Relaxed structures: amorphous Zr51Cu30Au19

A learned potential made each cell by melting and quenching, and DFT then relaxed it at 0 K.

A cell of the glass, with its volume free (Au19Cu29Zr50), relaxed in r2SCAN:
98
Lattice="12.2439 0 0 0 12.2439 0 0 0 12.2439" pbc="T T T"
Zr 8.055 8.547 0.087
Zr 3.51 11.751 0.345
Zr 2.194 8.818 0.351
Zr 0.316 11.479 0.852
Zr 12.053 6.138 0.988
Cu 6.232 6.915 1.031
Cu 1.828 1.62 1.229
Zr 8.291 5.384 1.22
Cu 3.923 6.75 1.372
Zr 6.796 11.217 1.378
Cu 5.399 4.587 1.465
Cu 10.42 0.735 1.714
Cu 9.075 2.841 1.694
Zr 6.152 1.983 1.795
Zr 11.956 3.135 1.92
Zr 2.505 4.547 2.153
Zr 9.794 10.393 2.188
Cu 10.016 7.397 2.334
Zr 4.911 9.066 2.491
Au 0.055 8.755 2.552
Cu 4.74 11.824 2.832
Au 7.641 8.479 2.853
Cu 10.085 4.795 2.964
Cu 0.384 0.833 3.112
Cu 8.378 0.828 3.148
Zr 2.083 10.663 3.115
Zr 3.078 1.603 3.524
Cu 4.933 3.452 3.642
Zr 2.444 7.409 3.573
Zr 5.454 6.154 3.747
Cu 10.298 2.243 3.868
Zr 7.786 3.601 3.981
Zr 0.053 5.666 4.008
Cu 6.074 1.128 4.371
Zr 7.743 10.861 4.485
Zr 8.536 6.512 4.605
Zr 10.879 12.043 4.735
Zr 10.831 8.771 4.977
Zr 2.921 4.724 5.066
Zr 0.47 2.756 5.236
Zr 4.557 10.917 5.222
Cu 10.222 4.14 5.347
Au 1.482 0.06 5.427
Au 1.39 9.263 5.523
Au 6.464 8.5 5.565
Zr 5.817 3.37 6.163
Zr 8.441 1.395 6.334
Zr 3.87 7.727 6.275
Cu 6.477 5.973 6.4
Au 10.742 6.433 6.485
Cu 9.76 10.626 6.523
Zr 3.265 1.979 6.712
Cu 8.316 4.175 6.778
Zr 1.184 6.506 6.923
Cu 8.716 8.21 6.897
Au 5.838 0.444 6.975
Cu 12.113 10.857 7.139
Au 10.843 2.799 7.513
Cu 1.358 3.87 7.521
Zr 2.534 10.978 7.592
Zr 7.648 10.477 7.754
Zr 3.926 5.084 7.987
Au 4.951 9.91 7.973
Cu 1.145 8.894 8.164
Zr 0.817 1.291 8.41
Zr 10.282 0.104 8.594
Zr 9.035 6.144 8.568
Zr 6.172 7.566 8.641
Zr 10.763 8.932 8.633
Au 6.672 4.727 8.797
Zr 5.373 2.352 9.132
Au 7.623 0.577 9.309
Zr 11.637 4.739 9.426
Zr 3.172 7.748 9.45
Cu 2.65 2.991 9.502
Au 3.458 0.434 9.58
Zr 8.86 3.11 9.625
Cu 1.908 5.251 9.572
Cu 8.379 8.639 9.729
Au 0.417 7.413 10.154
Zr 0.579 10.885 10.196
Cu 3.36 10.225 10.291
Zr 6.236 10.603 10.491
Cu 7.48 6.227 10.891
Cu 1.634 1.19 11.127
Zr 4.938 5.719 11.115
Au 9.981 6.648 11.144
Zr 9.695 10.898 11.185
Zr 11.355 1.438 11.258
Au 5.617 0.899 11.483
Cu 0.924 3.613 11.642
Au 6.743 3.559 11.641
Au 4.925 8.669 11.831
Au 10.385 3.985 11.895
Au 2.212 5.931 11.91
Zr 3.611 2.953 12.016
Zr 8.407 1.099 12.08
Zr 11.32 8.834 12.166

A cell of the glass, with its volume free (Au19Cu31Zr52), relaxed in r2SCAN:
102
Lattice="12.3719 0 0 0 12.3719 0 0 0 12.3719" pbc="T T T"
Zr 5.181 9.442 0.136
Cu 8.956 1.681 0.281
Zr 1.996 5.038 0.316
Au 4.281 6.8 0.271
Au 11.951 10.291 0.256
Zr 7.28 11.922 0.447
Zr 11.223 4.033 0.536
Zr 11.211 0.661 0.904
Zr 3.527 2.306 0.878
Cu 9.552 10.853 1.035
Au 4.694 12.11 1.211
Zr 1.831 11.959 1.295
Zr 6.558 2.073 1.807
Au 7.057 4.825 1.915
Zr 12.271 7.049 1.925
Au 7.864 8.999 1.929
Zr 9.397 6.286 2.197
Cu 0.91 9.648 2.34
Cu 3.496 10.082 2.283
Au 9.459 3.023 2.476
Zr 4.341 4.377 2.647
Zr 2.684 7.624 2.633
Zr 0.997 2.399 2.685
Zr 5.75 7.338 2.748
Zr 10.518 9.465 3.06
Zr 8.946 0.215 3.177
Cu 11.492 4.63 3.161
Cu 12.096 11.905 3.221
Au 1.637 5.115 3.268
Zr 6.097 10.763 3.307
Zr 3.91 1.059 3.619
Cu 11.121 1.766 4.171
Cu 7.562 2.646 4.231
Cu 4.14 8.925 4.426
Cu 10.847 6.735 4.536
Cu 0.138 8.793 4.508
Zr 1.941 10.782 4.56
Zr 6.848 5.114 4.721
Zr 8.17 7.76 4.721
Cu 6.319 0.777 4.797
Cu 2.674 3.32 4.888
Cu 5.13 3.118 5.149
Zr 9.685 4.285 5.126
Zr 3.935 5.892 5.107
Au 8.631 10.536 5.076
Au 1.166 1.106 5.3
Cu 0.226 3.855 5.269
Zr 1.107 6.641 5.694
Cu 6.134 9.444 5.661
Au 4.425 11.439 5.654
Au 9.091 1.107 5.799
Zr 11.251 11.516 5.823
Au 5.836 7.126 6.749
Zr 10.701 8.281 6.74
Zr 3.796 1.586 6.81
Au 0.804 9.531 6.941
Zr 7.203 2.777 6.99
Zr 11.449 2.152 7.063
Cu 7.983 8.881 7.084
Zr 3.538 9.031 7.087
Zr 6.986 11.781 7.071
Zr 8.337 5.969 7.421
Zr 11.449 5.249 7.512
Zr 1.844 4.08 7.579
Cu 3.387 6.444 7.64
Zr 1.526 12.055 7.788
Zr 5.068 4.414 7.929
Au 9.477 10.716 8.078
Cu 5.955 9.431 8.224
Cu 4.228 11.423 8.294
Cu 9.099 0.973 8.44
Cu 9.397 3.543 8.371
Cu 11.432 0.009 8.754
Au 5.586 1.298 8.893
Zr 1.179 7.255 8.852
Cu 0.997 1.756 9.192
Cu 10.85 7.38 9.201
Cu 1.976 9.949 9.351
Zr 8.433 8.399 9.605
Au 7.261 4.979 9.837
Zr 5.279 7.151 9.777
Zr 11.798 9.75 9.812
Zr 3.397 2.668 10.014
Cu 4.19 9.548 9.966
Au 0.473 4.222 10.13
Au 3.126 5.488 10.101
Zr 6.462 11.251 10.074
Zr 7.705 2.196 10.411
Zr 10.853 2.199 10.365
Zr 9.95 5.387 10.454
Zr 9.585 11.619 10.737
Cu 0.478 12.05 10.839
Zr 3.325 11.956 10.855
Au 12.363 6.685 11.437
Cu 5.465 1.357 11.574
Cu 7.83 9.583 11.785
Zr 5.368 4.301 11.883
Zr 1.059 2.064 12
Zr 2.005 8.787 11.982
Zr 7.43 6.779 12.148
Cu 8.493 4.08 12.249
Zr 10.119 8.19 12.203

A cell of the glass, with its volume free (Au19Cu29Zr50), relaxed in r2SCAN:
98
Lattice="12.2188 0 0 0 12.2188 0 0 0 12.2188" pbc="T T T"
Zr 3.234 7.204 0.068
Au 9.847 11.471 0.111
Zr 7.715 4.085 0.223
Cu 8.16 7.628 0.319
Zr 1.486 2.409 0.548
Zr 0.198 6.169 0.604
Au 3.333 10.106 0.606
Zr 0.661 11.453 0.706
Cu 2.546 4.859 1.17
Cu 5.627 11.724 1.222
Au 11.034 1.571 1.326
Zr 10.649 8.713 1.394
Zr 7.752 10.186 1.514
Cu 2.837 0.486 1.802
Zr 8.265 1.27 1.818
Au 5.071 4.53 1.996
Cu 9.229 6.522 2.143
Zr 6.539 7.02 2.297
Cu 4.353 8.405 2.332
Zr 10.182 4.07 2.445
Cu 0.619 4.152 2.452
Zr 1.568 8.639 2.547
Zr 5.341 1.793 2.711
Cu 2.874 3.027 2.792
Cu 7.521 4.505 2.766
Zr 10.381 11.296 3.019
Zr 4.08 10.844 3.3
Zr 3.233 6.092 3.44
Cu 1.137 11.253 3.456
Zr 0.468 1.594 3.63
Zr 11.788 6.529 3.609
Cu 6.34 9.339 3.682
Cu 9.983 1.532 3.939
Zr 8.916 8.587 4.182
Au 3.098 0.948 4.424
Zr 7.579 11.857 4.375
Zr 7.788 2.856 4.678
Cu 4.485 3.632 4.729
Au 8.979 5.775 4.656
Zr 11.769 9.261 4.71
Zr 1.557 4.18 4.95
Zr 6.26 5.812 5.245
Zr 4.389 8.385 5.168
Au 10.85 3.812 5.261
Cu 5.543 1.345 5.4
Cu 11.722 12.049 5.421
Zr 1.455 7.172 5.784
Zr 2.015 10.68 5.984
Au 7.077 9.617 6.148
Cu 0.254 2.162 6.433
Zr 4.617 11.279 6.467
Zr 9.741 1.342 6.59
Zr 10.875 6.856 6.611
Zr 3.667 5.743 6.706
Zr 2.957 2.201 6.838
Zr 9.795 10.343 6.824
Cu 8.18 7.383 7.027
Zr 5.975 3.335 7.111
Zr 8.81 4.619 7.334
Zr 7.12 0.004 7.401
Cu 2.939 8.468 7.577
Au 0.193 9.308 7.673
Zr 0.982 4.525 7.904
Cu 6.284 5.919 7.934
Zr 0.155 0.107 8.113
Zr 5.604 8.498 8.139
Au 11.015 2.854 8.64
Au 2.894 12.109 8.595
Cu 9.983 8.277 8.734
Cu 7.872 9.766 8.848
Cu 3.839 3.96 8.876
Au 7.988 2.198 8.955
Au 9.551 12.059 9.161
Zr 5.212 1.541 9.275
Cu 5.262 10.98 9.336
Au 10.795 5.712 9.385
Zr 0.909 7.284 9.415
Zr 4.162 6.611 9.681
Zr 1.858 2.237 9.836
Cu 6.311 4.327 9.826
Zr 8.002 6.864 9.943
Zr 2.9 9.66 9.932
Cu 8.902 4.185 10.144
Zr 11.295 10.127 10.169
Au 11.837 0.801 10.817
Au 1.819 4.888 10.796
Zr 7.276 11.743 10.867
Cu 8.76 9.38 11.05
Cu 10.629 7.685 11.064
Cu 9.064 1.79 11.366
Zr 11.198 3.595 11.36
Zr 5.726 9.041 11.434
Zr 3.798 0.3 11.501
Zr 4.265 3.633 11.618
Au 5.927 6.159 11.859
Au 0.831 8.805 11.872
Au 6.277 1.762 12.116
Cu 9.802 5.709 12.128

A cell of the glass, with its volume free (Au19Cu31Zr52), relaxed in r2SCAN:
102
Lattice="12.362 0 0 0 12.362 0 0 0 12.362" pbc="T T T"
Zr 0.981 11.363 0.049
Zr 8.659 2.508 0.102
Zr 11.07 9.347 0.336
Zr 4.315 0.646 0.544
Au 3.792 5.446 0.675
Zr 10.609 0.273 0.84
Cu 0.93 4.468 0.998
Zr 1.096 1.62 1.208
Zr 6.663 6.016 1.198
Cu 12.142 6.963 1.165
Au 9.467 7.112 1.244
Zr 7.304 9.066 1.242
Zr 7.334 0.153 1.647
Cu 11.165 3.117 1.599
Cu 1.282 8.946 1.562
Cu 8.865 4.56 1.849
Zr 3.982 8.167 1.905
Cu 5.215 10.687 1.891
Cu 2.794 10.933 2.324
Zr 3.371 3.24 2.408
Au 9.434 10.492 2.395
Zr 6.493 3.107 2.706
Zr 1.742 6.299 2.927
Zr 0.144 11.056 2.874
Zr 9.312 2.201 3.227
Zr 11.037 5.422 3.282
Au 4.777 5.538 3.342
Cu 11.667 1.135 3.358
Zr 11.279 8.389 3.441
Cu 1.933 0.785 3.482
Zr 4.609 0.457 3.566
Cu 5.891 7.846 3.702
Zr 8.359 7.1 3.815
Zr 0.598 3.352 3.931
Cu 1.816 8.881 4.028
Cu 4.284 9.828 4.029
Zr 6.918 10.205 4.097
Au 7.373 0.569 4.531
Au 8.507 4.456 4.674
Cu 4.902 2.999 4.801
Zr 10.034 11.734 4.844
Cu 2.928 4.78 4.99
Zr 2.471 11.288 5.347
Zr 3.708 7.476 5.442
Cu 0.318 0.561 5.56
Cu 10.688 2.004 5.56
Au 9.364 9.134 5.62
Au 12.252 9.999 5.608
Zr 2.547 2.114 5.773
Zr 6.063 5.328 5.819
Zr 0.481 6.966 5.757
Au 11.3 4.448 5.933
Cu 10.033 6.678 5.95
Cu 6.909 8.032 6.018
Au 5.004 9.791 6.639
Zr 4.924 0.293 6.679
Zr 7.088 2.239 6.668
Cu 1.34 4.635 6.786
Zr 7.624 10.956 6.903
Cu 4.536 3.059 7.185
Cu 3.746 5.388 7.322
Au 9.416 0.891 7.43
Zr 8.982 4.197 7.431
Zr 2.107 9.522 7.468
Zr 12.163 2.546 7.937
Zr 11.951 11.677 7.898
Au 8.405 7.022 8.055
Zr 11.031 8.774 8.054
Zr 2.35 0.391 8.295
Zr 5.44 7.402 8.306
Au 6.258 4.433 8.482
Zr 11.143 5.789 8.511
Zr 1.766 6.731 8.609
Au 2.458 3.335 8.676
Cu 9.442 10.91 8.806
Cu 7.233 0.181 8.995
Au 7.193 9.568 9.288
Zr 4.638 10.795 9.408
Zr 5.006 1.756 9.59
Cu 7.676 2.571 9.735
Cu 3.424 8.28 9.917
Au 10.092 3.675 9.977
Zr 10.119 0.963 10.09
Zr 1.285 9.85 10.065
Zr 4.224 5.297 10.234
Cu 0.443 0.621 10.303
Au 0.742 4.788 10.517
Zr 7.762 5.368 10.549
Au 11.848 7.524 10.609
Cu 11.16 10.927 10.561
Zr 8.96 7.981 10.846
Cu 2.857 12.357 10.832
Zr 5.642 7.914 11.323
Cu 6.822 0.826 11.364
Zr 2.607 2.799 11.398
Zr 8.498 11.011 11.361
Cu 11.892 2.568 11.593
Cu 5.929 10.891 11.911
Zr 1.924 7.08 11.956
Zr 5.734 3.415 12.107
Au 3.48 9.916 12.098
Zr 10.82 5.149 12.195

A cell of the glass, with its volume free (Au19Cu29Zr50), relaxed in r2SCAN:
98
Lattice="12.2435 0 0 0 12.2435 0 0 0 12.2435" pbc="T T T"
Au 5.31 0.767 0.084
Cu 1.236 0.691 0.231
Au 5.593 7.526 0.214
Zr 3.345 2.994 0.397
Zr 10.165 10.031 0.477
Au 6.22 3.37 0.617
Cu 10.847 0.519 0.723
Zr 0.25 7.768 0.827
Cu 0.677 10.571 0.84
Zr 8.016 0.806 0.874
Zr 0.052 2.987 0.896
Zr 9.016 3.808 1.07
Zr 8.557 7.067 1.136
Au 7.546 9.818 1.472
Cu 3.488 8.523 1.573
Zr 3.13 11.702 1.562
Zr 2.24 5.676 1.683
Au 11.394 5.446 1.791
Zr 5.382 5.513 2.101
Cu 2.099 1.896 2.433
Cu 4.738 1.785 2.451
Cu 11.605 9.561 2.708
Cu 5.805 8.176 2.753
Zr 0.22 0.004 3.028
Au 9.524 11.208 3.008
Zr 6.244 11.874 3.045
Cu 10.225 7.717 3.081
Zr 9.986 1.823 3.168
Zr 7.159 3.086 3.412
Zr 1.815 9.452 3.469
Au 7.528 6.372 3.687
Zr 0.245 3.449 3.844
Zr 3.44 3.707 3.856
Au 3.48 6.871 3.891
Au 4.506 10.028 3.854
Zr 9.799 4.847 4.031
Zr 0.269 6.603 4.268
Zr 7.806 9.152 4.443
Zr 3.099 0.328 4.552
Au 7.912 0.751 4.946
Cu 5.333 1.762 4.895
Cu 10.402 0.167 5.269
Zr 5.665 4.973 5.344
Zr 11.084 9.675 5.319
Au 9.731 7.177 5.591
Cu 1.082 11.073 5.651
Cu 9.838 2.662 5.935
Zr 0.442 1.388 6.038
Cu 1.537 3.755 6.014
Zr 4.998 8.143 5.966
Au 1.648 8.29 6.006
Cu 3.343 10.182 6.243
Cu 8.401 4.786 6.313
Cu 7.31 6.881 6.305
Zr 5.854 11.373 6.355
Zr 2.889 5.865 6.518
Au 8.739 10.796 6.652
Zr 6.97 2.512 6.861
Zr 11.481 4.682 6.853
Zr 3.842 2.865 6.957
Cu 11.639 7.652 7.156
Au 2.795 0.082 7.464
Au 11.434 11.666 7.521
Zr 7.161 8.951 7.905
Zr 9.05 0.852 8.213
Cu 3.095 8.007 8.226
Zr 1.235 9.919 8.242
Cu 5.208 0.922 8.317
Cu 11.282 2.107 8.308
Zr 5.933 5.167 8.292
Cu 1.649 4.372 8.415
Zr 9.254 6.736 8.435
Cu 1.486 1.998 8.472
Zr 8.932 3.904 8.78
Zr 10.096 9.704 9.014
Zr 4.363 10.187 8.957
Cu 3.337 5.901 9.298
Zr 0.444 6.929 9.336
Cu 11.785 4.09 9.544
Au 5.441 7.522 9.635
Au 3.866 3.395 9.736
Zr 6.829 11.538 9.656
Zr 6.72 2.402 10.194
Zr 3.318 0.662 10.311
Zr 12.147 12.133 10.296
Cu 1.048 2.43 10.729
Au 0.188 9.375 10.795
Zr 7.722 8.807 10.892
Au 9.277 11.888 10.873
Zr 10.117 2.314 10.957
Cu 10.249 7.95 11.033
Zr 7.31 5.465 11.083
Zr 1.484 5.094 11.186
Zr 2.978 7.946 11.173
Zr 10.455 5.491 11.286
Cu 2.403 10.648 11.27
Cu 4.378 5.323 11.581
Zr 5.186 10.345 12.1

A cell of the glass, with its volume free (Au19Cu31Zr52), relaxed in r2SCAN:
102
Lattice="12.3693 0 0 0 12.3693 0 0 0 12.3693" pbc="T T T"
Zr 9.985 1.075 0.198
Zr 11.524 8.364 0.215
Au 4.866 8.667 0.194
Cu 12.038 3.016 0.29
Au 11.95 5.688 0.614
Cu 7.968 11.954 0.992
Zr 2.662 12.166 1.097
Cu 1.884 2.534 1.19
Cu 7.217 4.935 1.259
Au 5.369 11.706 1.272
Cu 4.256 2.011 1.537
Zr 2.025 7.086 1.588
Cu 7.032 9.369 1.629
Zr 9.992 4.006 1.73
Zr 6.941 1.995 1.863
Zr 9.908 10.432 1.87
Zr 12.284 0.836 1.984
Au 3.34 4.552 2.084
Zr 5.313 6.665 2.166
Zr 8.491 7.157 2.28
Zr 0.725 9.73 2.46
Zr 3.777 9.75 2.774
Zr 0.691 4.207 2.979
Zr 11.405 6.946 3.17
Zr 9.644 1.134 3.301
Cu 2.397 1.818 3.348
Au 7.896 4.107 3.636
Zr 7.108 11.309 3.564
Zr 5.061 3.424 4.033
Cu 6.757 8.638 3.973
Cu 11.327 11.536 4.034
Zr 4.566 0.422 4.077
Cu 0.025 1.762 4.443
Cu 4.427 7.955 4.477
Zr 1.664 11.845 4.545
Zr 1.554 7.346 4.614
Cu 9.299 6.161 4.688
Zr 9.481 9.116 4.731
Zr 10.542 3.846 4.832
Zr 3.579 5.539 4.854
Zr 6.576 6.227 5.11
Zr 7.355 1.74 5.182
Cu 4.995 10.254 5.192
Au 12.229 9.42 5.288
Cu 2.661 9.556 5.562
Cu 0.593 5.017 5.707
Au 8.985 11.675 5.653
Zr 2.327 2.942 5.78
Cu 11.322 6.965 6.033
Cu 6.379 11.932 6.497
Zr 11.512 0.044 6.627
Au 8.077 4.2 6.578
Au 4.772 1.67 6.655
Cu 9.572 1.931 6.725
Cu 12.144 2.57 6.754
Zr 6.963 9.33 6.838
Zr 4.201 7.682 7.087
Au 1.979 0.688 7.193
Zr 8.855 7.004 7.199
Zr 5.124 4.54 7.284
Cu 2.535 5.349 7.368
Zr 4.016 11.092 7.546
Au 1.024 10.508 7.59
Zr 10.952 4.678 7.668
Zr 1.007 7.67 7.756
Zr 10.594 9.462 7.819
Zr 8.515 11.706 8.364
Zr 7 2.192 8.482
Cu 6.367 6.749 8.51
Cu 3.887 1.159 9.044
Zr 1.054 2.498 9.102
Cu 5.93 11.929 9.178
Zr 10.221 1.936 9.325
Zr 8.579 4.973 9.335
Au 0.899 5.277 9.298
Au 2.767 9.136 9.325
Cu 11.611 11.926 9.252
Au 5.564 9.11 9.412
Au 3.55 3.827 9.511
Zr 8.397 8.482 9.687
Zr 11.056 6.925 9.825
Cu 6.04 4.554 9.864
Cu 0.108 9.435 10.045
Zr 1.772 11.805 10.044
Zr 3.832 6.592 10.091
Cu 11.041 4.105 10.694
Au 7.967 0.611 10.771
Cu 4.201 11.043 10.925
Cu 1.223 7.222 11.029
Zr 10.009 10.686 10.954
Cu 12.335 1.169 11.153
Au 2.691 1.823 11.334
Zr 5.358 1.186 11.354
Zr 8.015 3.4 11.543
Zr 6.878 10.431 11.483
Zr 6.71 6.729 11.576
Zr 1.757 4.58 11.83
Au 9.35 6.038 12.018
Zr 2.275 9.43 12.116
Zr 4.955 4.166 12.215
Cu 8.804 8.671 12.351
Au 12.364 11.175 12.351
